Relaxed crystal structures

CuI (P3m1), relaxed in HSE06+D3:
{"group": "P3m1", "cell": {"a": 4.111, "c": 20.769}, "sites": [["Cu", "1a", 0, 0, 0], ["Cu", "1a", 0, 0, 0.3346], ["Cu", "1a", 0, 0, 0.6674], ["Cu", "1b", "1/3", "2/3", 0.2654], ["Cu", "1b", "1/3", "2/3", 0.9305], ["Cu", "1c", "2/3", "1/3", 0.5978], ["I", "1a", 0, 0, 0.2095], ["I", "1a", 0, 0, 0.5423], ["I", "1a", 0, 0, 0.8749], ["I", "1b", "1/3", "2/3", 0.0558], ["I", "1b", "1/3", "2/3", 0.3906], ["I", "1c", "2/3", "1/3", 0.7232]]}

Cu2HgI4 (I-42m), relaxed in HSE06+D3:
{"group": "I-42m", "cell": {"a": 5.985, "c": 12.113}, "sites": [["Hg", "2a", 0, 0, 0], ["Cu", "4d", 0, 0.5, 0.25], ["I", "8i", 0.2754, 0.2754, 0.127]]}

Cu4I3Br (P-43m), relaxed in HSE06+D3:
{"group": "P-43m", "cell": {"a": 5.883}, "sites": [["Br", "1a", 0, 0, 0], ["I", "3c", 0, 0.5, 0.5], ["Cu", "4e", 0.2431, 0.2431, 0.2431]]}

Cu2BeI4 (I-4), relaxed in HSE06+D3:
{"group": "I-4", "cell": {"a": 5.749, "c": 11.591}, "sites": [["Be", "2a", 0, 0, 0], ["Cu", "2b", 0, 0, 0.5], ["Cu", "2c", 0, 0.5, 0.25], ["I", "8g", 0.2469, 0.222, 0.1244]]}

Cu2PdI4 (I4/m), relaxed in HSE06+D3:
{"group": "I4/m", "cell": {"a": 7.463, "c": 7.08}, "sites": [["Pd", "2a", 0, 0, 0], ["Cu", "4d", 0, 0.5, 0.25], ["I", "8h", 0.3062, 0.1706, 0]]}

Cu2BI5 (C2), relaxed in HSE06+D3:
{"group": "I2", "cell": {"a": 9.049, "b": 5.759, "c": 8.863, "beta": 87.51}, "sites": [["B", "2a", 0, 0, 0], ["Cu", "4c", 0.404, -0.0106, 0.795], ["I", "4c", 0.1893, 0.2374, 0.9249], ["I", "4c", 0.09, 0.7906, 0.1837], ["I", "2b", 0.5, 0.7318, 0]]}

Cu2PdI4 (P-1), no spin, relaxed in HSE06+D3:
{"group": "P-1", "cell": {"a": 6.955, "b": 4.261, "c": 6.724, "alpha": 84.6, "beta": 99.15, "gamma": 97.68}, "sites": [["Pd", "1a", 0, 0, 0], ["Cu", "2i", 0.4136, 0.5621, 0.1442], ["I", "2i", 0.283, 0.9987, 0.3064], ["I", "2i", 0.2076, 0.4267, 0.7879]]}

Cu2PtI4 (P-1), relaxed in HSE06+D3:
{"group": "P-1", "cell": {"a": 7.755, "b": 4.177, "c": 6.876, "alpha": 84.27, "beta": 107.57, "gamma": 113.58}, "sites": [["Pt", "1a", 0, 0, 0], ["Cu", "2i", 0.4101, 0.5507, 0.113], ["I", "2i", 0.2887, 0.9077, 0.2783], ["I", "2i", 0.2103, 0.2697, 0.746]]}

Cu2PdI4 (P-1), no spin, relaxed in HSE06+D3:
{"group": "P-1", "cell": {"a": 7.778, "b": 4.142, "c": 6.894, "alpha": 84.94, "beta": 107.54, "gamma": 113.48}, "sites": [["Pd", "1a", 0, 0, 0], ["Cu", "2i", 0.4095, 0.5344, 0.1173], ["I", "2i", 0.286, 0.8987, 0.2794], ["I", "2i", 0.2117, 0.2692, 0.7473]]}

Cu3BI6 (P1), relaxed in HSE06+D3:
{"group": "P1", "cell": {"a": 7.098, "b": 7.001, "c": 6.584, "alpha": 89.42, "beta": 90.68, "gamma": 120.39}, "sites": [["B", "1a", 0.007, 0, 0.11], ["Cu", "1a", 0.3395, 0.6836, 0.127], ["Cu", "1a", 0.0075, 0.3238, 0.6003], ["Cu", "1a", 0.6904, 0.6659, 0.6024], ["I", "1a", -0.0028, 0.3002, 0.0012], ["I", "1a", 0.7009, 0.6946, 0.0031], ["I", "1a", 0.291, 0.002, 0.968], ["I", "1a", 0.0389, 0.0004, 0.4477], ["I", "1a", 0.3515, 0.6891, 0.5131], ["I", "1a", 0.6629, 0.3121, 0.4853]]}

Cu3BI6 (C2), no spin, relaxed in HSE06+D3:
{"group": "C2", "cell": {"a": 13.043, "b": 5.723, "c": 8.013, "beta": 109.6}, "sites": [["B", "2a", 0, 0, 0], ["Cu", "2b", 0, -0.014, 0.5], ["Cu", "4c", 0.334, 0.0022, 0.6748], ["I", "4c", 0.0098, 0.2411, 0.7794], ["I", "4c", 0.1508, 0.7908, 0.0686], ["I", "4c", 0.1687, 0.7278, 0.6022]]}

Cu3Be2I7 (C2), no spin, relaxed in HSE06+D3:
{"group": "C2", "cell": {"a": 12.996, "b": 5.712, "c": 8.978, "beta": 97.31}, "sites": [["Cu", "2a", 0, 0, 0], ["Cu", "4c", 0.1428, -0.0309, 0.4267], ["Be", "4c", 0.2161, 0.4909, 0.1428], ["I", "4c", 0.8514, 0.7306, 0.0737], ["I", "4c", 0.0766, 0.271, 0.2153], ["I", "4c", 0.2938, 0.7295, 0.339], ["I", "2b", 0, 0.7121, 0.5]]}

Cu2GaI5 (C2), relaxed in HSE06+D3:
{"group": "I2", "cell": {"a": 9.328, "b": 5.871, "c": 9.193, "beta": 88.5}, "sites": [["Ga", "2a", 0, 0, 0], ["Cu", "4c", 0.407, 0.9953, 0.8045], ["I", "4c", 0.2053, 0.2687, 0.911], ["I", "4c", 0.1058, 0.7644, 0.2015], ["I", "2b", 0.5, 0.7358, 0]]}

Cu2BI5 (P1), no spin, relaxed in HSE06+D3:
{"group": "P1", "cell": {"a": 6.95, "b": 5.718, "c": 6.927, "alpha": 65.73, "beta": 80.46, "gamma": 65.48}, "sites": [["B", "1a", 0, 0, 0], ["Cu", "1a", 0.5894, 0.5969, 0.1935], ["Cu", "1a", 0.8064, 0.8159, 0.6087], ["I", "1a", 0.2537, 0.0598, 0.1061], ["I", "1a", 0.7129, 0.4023, 0.8924], ["I", "1a", 0.9062, 0.6786, 0.2738], ["I", "1a", 0.1149, 0.8572, 0.7338], ["I", "1a", 0.4763, 0.2551, 0.5086]]}

Cu3I2Cl (Cc), relaxed in HSE06+D3:
{"group": "Cc", "cell": {"a": 7.075, "b": 12.168, "c": 7.077, "beta": 109.91}, "sites": [["Cl", "4a", 0, 0.9222, 0], ["I", "4a", 0.0008, 0.2442, 0.0026], ["I", "4a", 0.0008, 0.5845, 0.0021], ["Cu", "4a", 0.3507, 0.9145, 0.1148], ["Cu", "4a", 0.3855, 0.2662, 0.117], ["Cu", "4a", 0.388, 0.5713, 0.1472]]}

Cu3I2Cl (Cmc21), relaxed in HSE06+D3:
{"group": "Cmc2_1", "cell": {"a": 12.234, "b": 6.97, "c": 6.712}, "sites": [["I", "8b", 0.1627, 0.3266, 0], ["Cl", "4a", 0, 0.1585, 0.4978], ["Cu", "8b", 0.1544, 0.3205, 0.3831], ["Cu", "4a", 0, 0.1456, 0.8428]]}

Cu3I2Cl (C2/m), relaxed in HSE06+D3:
{"group": "C2/m", "cell": {"a": 6.902, "b": 12.017, "c": 6.858, "beta": 92.79}, "sites": [["Cl", "4i", 0.1805, 0, 0.2279], ["I", "8j", 0.1782, 0.3338, 0.2788], ["Cu", "4i", 0.1496, 0, 0.8767], ["Cu", "8j", 0.1673, 0.3363, 0.8981]]}
